Relaxed structures from a DFT study of Se on O's site in InGaZnO4 (P2/m)

They can include metastable forms and reference structures, such as a clean host or a free molecule. Learned potentials proposed many of the starting structures, and made any amorphous part.

A periodic cell (Ga24In24O95SeZn24), relaxed in r2SCAN:
168
Lattice="-9.5138 3.2959 -8.5977 -2.0024 -9.8877 8.5977 -7.7605 6.5918 8.5977" pbc="T T T"
O -11.483 4.961 -5.432
O -8.61 3.303 -5.324
In -10.519 -0.008 -4.321
In -7.636 1.653 -4.312
In -10.523 3.31 -4.334
O -6.658 -0.008 -3.325
O -12.415 3.288 -3.299
O -9.575 -1.659 -3.213
O -9.59 1.652 -3.238
Zn -6.672 -0.085 -1.37
Zn -6.667 3.387 -1.367
Ga -9.582 -1.648 -1.268
Zn -12.457 -0.008 -1.32
Ga -9.645 1.649 -1.325
Ga -3.811 1.65 -1.25
Zn -12.451 3.293 -1.32
Ga -9.572 4.944 -1.27
Zn -12.447 6.583 -1.296
O -10.5 -0.025 -1.129
O -4.704 0.012 -1.077
O -7.731 1.653 -1.132
O -10.493 3.325 -1.115
Ga -15.309 8.27 -1.147
O -10.491 -3.283 -1.022
O -7.755 -1.688 -0.992
O -13.444 1.643 -0.89
O -13.434 4.932 -0.855
O -9.595 1.64 0.719
O -6.761 -0.047 0.819
Ga -7.684 1.649 0.761
O -6.749 3.343 0.824
O -9.557 -4.914 0.93
O -9.546 -1.601 0.937
O -3.819 -1.622 0.942
O -3.827 1.654 0.941
O -15.305 4.934 0.931
O -15.307 8.252 0.939
O -12.551 -3.29 1.032
O -6.809 -3.285 1.025
O -9.534 4.891 0.955
O -12.52 -0.011 1.054
O -1.044 0.023 1.05
O -12.513 3.277 1.075
O -12.535 6.588 1.066
Ga -7.71 -4.938 1.228
Ga -13.457 -1.646 1.233
Ga -1.965 -1.623 1.219
Ga -13.433 1.636 1.249
Ga -13.431 4.93 1.236
Zn -10.583 -6.563 1.302
Zn -10.571 -3.259 1.297
Zn -4.832 -3.274 1.302
Ga -7.704 -1.636 1.253
Zn -16.326 6.596 1.314
Zn -10.548 0.037 1.375
Zn -4.845 0.012 1.357
Zn -10.539 3.251 1.374
Se -7.73 1.65 3.068
O -7.708 -4.952 3.163
O -7.679 -1.66 3.194
O -1.944 -1.655 3.151
O -13.467 -1.649 3.179
O -13.475 1.636 3.188
O -13.478 4.941 3.17
O -7.677 4.958 3.211
O -13.463 8.237 3.175
O -10.613 -3.271 3.279
O -4.855 -3.305 3.277
O -4.862 -0.03 3.335
O -16.376 3.282 3.284
O -4.858 3.332 3.346
O -16.373 6.59 3.275
O -10.601 6.572 3.292
O -10.64 0.021 3.353
O -10.636 3.27 3.353
In -6.753 -6.596 4.292
In -3.884 -4.95 4.295
In -9.641 -4.93 4.276
In -12.516 -3.291 4.295
In -6.755 -3.323 4.278
In -3.854 -1.666 4.278
In -15.372 -1.638 4.311
In -9.629 -1.64 4.299
In -12.539 -0.016 4.314
In -15.399 1.646 4.315
In -3.883 1.649 4.298
In -12.545 3.306 4.296
In -15.405 4.938 4.287
In -9.629 4.935 4.306
In -12.506 6.585 4.29
In -6.695 -0.105 4.562
In -9.765 1.648 4.587
In -6.697 3.399 4.568
O -8.659 -6.578 5.274
O -2.906 -6.593 5.31
O -14.41 -3.298 5.329
O -8.65 -3.296 5.3
O -2.904 -3.307 5.291
O -14.423 0 5.335
O -14.43 3.295 5.309
O -5.798 -8.244 5.403
O -11.57 -4.932 5.385
O -5.804 -4.944 5.418
O -8.69 -0.067 5.438
O -17.331 1.659 5.438
O -8.691 3.36 5.443
O -11.573 4.935 5.434
O -11.572 -1.656 5.45
O -5.753 -1.74 5.493
O -11.672 1.646 5.507
O -5.733 1.647 5.538
Zn -2.951 -6.585 7.291
Zn -8.697 -3.29 7.276
Zn -14.46 -0.01 7.313
Zn -14.47 3.284 7.292
Zn -8.706 6.609 7.292
Ga -5.805 -4.953 7.365
Ga -11.576 -1.665 7.384
Ga -5.785 -1.686 7.441
Zn -8.702 -0.025 7.399
Ga -11.61 1.647 7.45
Ga -17.334 1.663 7.38
Zn -8.706 3.319 7.403
Ga -11.576 4.956 7.371
O -6.699 -6.593 7.512
Ga -5.777 1.641 7.457
O -9.749 -4.9 7.617
O -12.482 -3.313 7.598
O -6.73 -3.319 7.603
O -18.252 0.022 7.612
O -12.492 -0.022 7.614
O -6.696 -0.026 7.569
O -12.5 3.314 7.607
O -6.699 3.308 7.575
O -3.973 -8.228 7.686
O -3.963 -4.934 7.678
O -15.458 -1.66 7.716
O -9.735 -1.679 7.725
O -15.484 1.636 7.678
O -9.746 1.645 7.67
O -9.737 4.981 7.718
O -5.793 -4.968 9.538
O -5.779 -1.668 9.534
O -11.568 1.65 9.532
O -11.566 -1.667 9.553
O -14.557 0.007 9.641
O -8.79 -0.004 9.614
O -8.799 3.298 9.611
O -8.79 -3.315 9.656
Ga -3.972 -8.224 9.821
Ga -15.448 -1.652 9.842
Ga -9.715 -1.671 9.827
Ga -9.715 1.646 9.834
Ga -9.696 -4.958 9.861
Zn -12.558 -3.337 9.904
Zn -6.816 -3.323 9.916
Zn -12.583 -0.018 9.909
Zn -6.807 -0.021 9.92
Zn -6.836 -6.592 9.964
O -9.708 -1.634 11.766
O -9.716 1.641 11.755
O -6.851 -3.292 11.898
O -12.613 -0.003 11.883
In -8.759 -3.268 12.889
In -11.639 -1.653 12.889
In -8.767 -0.001 12.894
O -10.656 -3.285 13.916
O -7.763 -4.853 14.104
